Relaxed crystal structures

Mg2VO3 (P21/m), relaxed in r2SCAN+U:
{"group": "P2_1/m", "cell": {"a": 5.233, "b": 2.973, "c": 7.371, "beta": 90.3}, "sites": [["V", "2e", 0.0822, 0.25, 0.1657], ["Mg", "2e", 0.7498, 0.25, 0.5019], ["Mg", "2e", 0.4182, 0.25, 0.831], ["O", "2e", 0.4201, 0.25, 0.3355], ["O", "2e", 0.0904, 0.25, 0.6603], ["O", "2e", 0.7379, 0.25, 0.0046]]}

MgVO2 (C2/m), relaxed in r2SCAN+U:
{"group": "C2/m", "cell": {"a": 10.029, "b": 2.99, "c": 5.266, "beta": 100.55}, "sites": [["V", "4i", 0.1273, 0, 0.8756], ["Mg", "4i", 0.3763, 0, 0.6245], ["O", "2b", 0, 0.5, 0], ["O", "2c", 0, 0, 0.5], ["O", "4i", 0.246, 0, 0.2617]]}

YScVO4 (Pnma), relaxed in r2SCAN+U:
{"group": "Pnma", "cell": {"a": 9.312, "b": 3.122, "c": 11.038}, "sites": [["Y", "4c", 0.749, 0.25, 0.655], ["Sc", "4c", 0.4157, 0.25, 0.1082], ["V", "4c", 0.4326, 0.25, 0.6135], ["O", "4c", 0.2148, 0.25, 0.1891], ["O", "4c", 0.1263, 0.25, 0.4718], ["O", "4c", 0.5196, 0.25, 0.7881], ["O", "4c", 0.4102, 0.25, 0.419]]}

Mg3V2O5 (R-3m), relaxed in r2SCAN+U:
{"group": "R-3m", "cell": {"a": 2.985, "c": 37.275}, "sites": [["Mg", "3a", 0, 0, 0], ["Mg", "6c", 0, 0, 0.1992], ["V", "6c", 0, 0, 0.4004], ["O", "6c", 0, 0, 0.3015], ["O", "6c", 0, 0, 0.1023], ["O", "3b", 0, 0, 0.5]]}
